Relaxed structures: P42/mnm IrO2(101) on P42/n Ag4SiO4(110)

2 cells of IrO2(101) on 1 of Ag4SiO4(110), with [010] along [001]; the film is strained by +4.6% and −4.5% in the plane and −0.1% along its normal. The learned potential PET-MAD placed the film on the substrate, for up to three pairs of terminations. DFT then relaxed up to 6 Å on each side of the interface, with the rest of the substrate held and the rest of the film rigid, and the same atoms of each slab alone.

The interface (40 Ag, 20 Ir, 80 O and 10 Si atoms), relaxed in r2SCAN+rVV10:
150
Lattice="4.6761 0 0 0 10.4597 0 0 0 50.4" pbc="T T F"
Ag 0.223 3.985 6.641
Ag 2.113 9.217 6.653
O 0.814 0.499 7.084
O 1.519 5.728 7.085
Ag 2.043 2.108 7.481
Ag 0.295 7.337 7.489
O 3.142 3.825 7.894
O 3.869 9.053 7.903
Si 2.308 5.139 8.389
Si 0.028 10.371 8.39
O 3.748 1.11 8.955
O 3.263 6.339 8.956
Ag 0.154 2.885 9.602
O 1.359 4.657 9.646
Ag 2.18 8.113 9.609
O 0.978 9.89 9.646
Ag 2.569 1.056 10.7
Ag 4.448 6.287 10.699
Ag 2.533 4.095 11.377
Ag 4.481 9.325 11.377
O 1.411 0.54 12.411
O 0.927 5.77 12.411
Ag 0.195 2.27 12.513
Ag 2.143 7.5 12.513
O 3.75 3.993 13.108
O 3.265 9.223 13.108
Si 2.338 0 13.647
Si 0 5.23 13.647
O 3.265 1.236 14.187
O 3.75 6.466 14.187
Ag 2.143 2.96 14.782
Ag 0.195 8.19 14.782
O 0.927 4.69 14.884
O 1.411 9.92 14.884
Ag 4.481 1.135 15.917
Ag 2.533 6.364 15.917
Ag 4.481 4.095 16.607
Ag 2.533 9.325 16.607
O 0.927 0.54 17.641
O 1.411 5.77 17.641
Ag 2.143 2.27 17.742
Ag 0.195 7.5 17.742
O 3.265 3.993 18.337
O 3.75 9.223 18.337
Si 0 0 18.877
Si 2.338 5.23 18.877
O 3.75 1.236 19.417
O 3.265 6.466 19.417
Ag 0.195 2.96 20.012
Ag 2.143 8.19 20.012
O 1.411 4.69 20.114
O 0.927 9.92 20.114
Ag 2.533 1.135 21.147
Ag 4.481 6.364 21.147
Ag 2.533 4.095 21.837
Ag 4.481 9.325 21.837
O 1.411 0.54 22.87
O 0.927 5.77 22.87
Ag 0.195 2.27 22.972
Ag 2.143 7.5 22.972
O 3.75 3.993 23.567
O 3.265 9.223 23.567
Si 2.338 0 24.107
Si 0 5.23 24.107
O 3.265 1.236 24.647
O 3.75 6.466 24.647
Ag 2.143 2.96 25.242
Ag 0.195 8.19 25.242
O 0.927 4.69 25.343
O 1.411 9.92 25.343
Ag 4.391 0.926 26.389
Ag 2.609 6.387 26.495
Ag 4.264 3.837 26.968
Ag 2.593 9.257 27.227
Ag 1.805 2.044 27.931
Ag 0.235 7.615 27.891
O 0.844 0.161 28.041
O 2.392 4.004 28.355
O 2.254 6.634 28.668
O 0.09 5.231 28.787
Si 1.651 5.183 29.203
O 3.764 9.076 29.177
Si 4.62 10.449 29.435
O 3.653 1.276 29.513
Ag 4.175 3.364 29.987
Ag 3.845 6.597 30.315
Ag 1.731 8.197 30.574
O 1.128 10.337 30.61
Ag 1.896 2.096 30.735
O 1.865 5.056 30.829
O 4.217 4.172 32.094
O 0.239 6.882 32.105
O 4.044 9.424 32.121
O 0.162 1.634 32.151
Ir 0.845 10.413 32.742
Ir 1.011 5.194 32.752
Ir 3.355 7.845 32.833
Ir 3.392 2.629 32.87
O 2.468 0.95 33.526
O 1.842 3.588 33.544
O 2.528 6.18 33.525
O 1.759 8.789 33.51
O 0.196 5.03 34.578
O 0.192 10.259 34.618
O 4.106 2.4 34.685
O 4.091 7.648 34.672
Ir 3.304 0.731 35.346
Ir 0.996 3.37 35.342
Ir 3.325 5.966 35.341
Ir 0.986 8.593 35.341
O 1.813 1.728 36.11
O 2.504 4.338 36.105
O 1.814 6.95 36.105
O 2.491 9.563 36.108
O 4.162 0.523 37.141
O 0.157 3.148 37.148
O 4.166 5.753 37.139
O 0.157 8.375 37.151
Ir 0.988 1.514 37.902
Ir 3.325 4.128 37.902
Ir 0.988 6.744 37.902
Ir 3.325 9.358 37.902
O 2.476 2.521 38.681
O 1.837 5.137 38.68
O 2.476 7.75 38.681
O 1.837 10.366 38.68
O 0.16 1.313 39.708
O 4.152 3.928 39.707
O 0.16 6.543 39.708
O 4.152 9.158 39.707
Ir 3.342 2.286 40.482
Ir 0.969 4.902 40.482
Ir 3.342 7.516 40.482
Ir 0.969 10.132 40.482
O 2.529 0.619 41.19
O 1.784 3.236 41.193
O 2.529 5.849 41.19
O 1.784 8.466 41.193
O 4.17 2.018 42.287
O 0.141 4.634 42.287
O 4.17 7.248 42.287
O 0.141 9.864 42.287
Ir 3.217 0.345 43.003
Ir 1.093 2.959 43.004
Ir 3.217 5.575 43.003
Ir 1.093 8.189 43.004
O 1.818 1.399 43.765
O 2.492 4.013 43.763
O 1.818 6.629 43.765
O 2.492 9.243 43.763

The slab of P42/n Ag4SiO4(110) alone (40 Ag, 40 O and 10 Si atoms), relaxed in r2SCAN+rVV10:
90
Lattice="4.6761 0 0 0 10.4597 0 0 0 38.4" pbc="T T F"
Ag 0.223 3.985 6.965
Ag 2.113 9.217 6.977
O 0.814 0.499 7.408
O 1.519 5.728 7.409
Ag 2.043 2.108 7.805
Ag 0.295 7.337 7.813
O 3.142 3.825 8.218
O 3.869 9.053 8.227
Si 2.308 5.139 8.713
Si 0.028 10.371 8.714
O 3.748 1.11 9.279
O 3.263 6.339 9.28
Ag 0.154 2.885 9.926
Ag 2.18 8.113 9.933
O 1.359 4.657 9.97
O 0.978 9.89 9.97
Ag 2.569 1.056 11.024
Ag 4.448 6.287 11.023
Ag 2.533 4.095 11.701
Ag 4.481 9.325 11.701
O 1.411 0.54 12.735
O 0.927 5.77 12.735
Ag 0.195 2.27 12.836
Ag 2.143 7.5 12.836
O 3.75 3.993 13.431
O 3.265 9.223 13.431
Si 2.338 0 13.971
Si 0 5.23 13.971
O 3.265 1.236 14.511
O 3.75 6.466 14.511
Ag 2.143 2.96 15.106
Ag 0.195 8.19 15.106
O 0.927 4.69 15.208
O 1.411 9.92 15.208
Ag 4.481 1.135 16.241
Ag 2.533 6.364 16.241
Ag 4.481 4.095 16.931
Ag 2.533 9.325 16.931
O 0.927 0.54 17.965
O 1.411 5.77 17.965
Ag 2.143 2.27 18.066
Ag 0.195 7.5 18.066
O 3.265 3.993 18.661
O 3.75 9.223 18.661
Si 0 0 19.201
Si 2.338 5.23 19.201
O 3.75 1.236 19.741
O 3.265 6.466 19.741
Ag 0.195 2.96 20.336
Ag 2.143 8.19 20.336
O 1.411 4.69 20.438
O 0.927 9.92 20.438
Ag 2.533 1.135 21.471
Ag 4.481 6.364 21.471
Ag 2.533 4.095 22.161
Ag 4.481 9.325 22.161
O 1.411 0.54 23.194
O 0.927 5.77 23.194
Ag 0.195 2.27 23.296
Ag 2.143 7.5 23.296
O 3.75 3.993 23.891
O 3.265 9.223 23.891
Si 2.338 0 24.431
Si 0 5.23 24.431
O 3.265 1.236 24.971
O 3.75 6.466 24.971
Ag 2.143 2.96 25.566
Ag 0.195 8.19 25.566
O 0.927 4.69 25.667
O 1.411 9.92 25.667
Ag 4.514 1.154 26.714
Ag 2.498 6.384 26.714
Ag 4.455 4.14 27.383
Ag 2.556 9.372 27.385
O 0.995 0.555 28.446
O 1.334 5.786 28.443
Ag 2.197 2.34 28.457
Ag 0.13 7.569 28.458
O 3.265 4.12 29.13
O 3.74 9.348 29.134
Si 0.027 0.087 29.694
Si 2.3 5.317 29.691
O 3.86 1.402 30.171
O 3.14 6.632 30.174
Ag 0.272 3.133 30.596
Ag 2.052 8.364 30.599
O 1.513 4.737 31
O 0.815 9.972 31.004
Ag 2.106 1.27 31.438
Ag 0.221 6.493 31.434

The strained slab of P42/mnm IrO2(101) alone (20 Ir and 40 O atoms), relaxed in r2SCAN+rVV10:
60
Lattice="4.6761 0 0 0 10.4597 0 0 0 25.6" pbc="T T F"
O 0.131 1.552 6.976
O 4.199 4.166 6.976
O 0.131 6.782 6.976
O 4.199 9.396 6.976
Ir 0.9 0.019 7.712
Ir 3.43 2.634 7.712
Ir 0.9 5.249 7.712
Ir 3.43 7.864 7.712
O 2.471 0.984 8.427
O 1.859 3.6 8.427
O 2.471 6.214 8.427
O 1.859 8.829 8.427
O 4.148 2.351 9.518
O 0.183 4.966 9.518
O 4.148 7.581 9.518
O 0.183 10.196 9.518
Ir 3.314 0.714 10.228
Ir 1.017 3.329 10.228
Ir 3.314 5.944 10.228
Ir 1.016 8.559 10.228
O 1.835 1.705 11.011
O 2.496 4.32 11.011
O 1.835 6.935 11.011
O 2.496 9.549 11.011
O 4.176 0.493 12.032
O 0.156 3.108 12.032
O 4.176 5.723 12.032
O 0.156 8.338 12.032
Ir 0.997 1.487 12.796
Ir 3.334 4.101 12.796
Ir 0.997 6.716 12.796
Ir 3.334 9.331 12.796
O 2.485 2.493 13.575
O 1.846 5.109 13.574
O 2.485 7.723 13.575
O 1.846 10.339 13.574
O 0.169 1.285 14.602
O 4.161 3.9 14.601
O 0.169 6.515 14.602
O 4.161 9.13 14.601
Ir 3.351 2.258 15.375
Ir 0.978 4.874 15.376
Ir 3.351 7.488 15.375
Ir 0.978 10.104 15.376
O 2.538 0.592 16.084
O 1.794 3.208 16.086
O 2.538 5.822 16.084
O 1.794 8.438 16.086
O 4.179 1.991 17.181
O 0.15 4.607 17.181
O 4.179 7.22 17.181
O 0.15 9.836 17.181
Ir 3.226 0.317 17.897
Ir 1.102 2.931 17.898
Ir 3.226 5.547 17.897
Ir 1.102 8.161 17.898
O 1.827 1.371 18.659
O 2.501 3.986 18.657
O 1.827 6.601 18.659
O 2.501 9.216 18.657
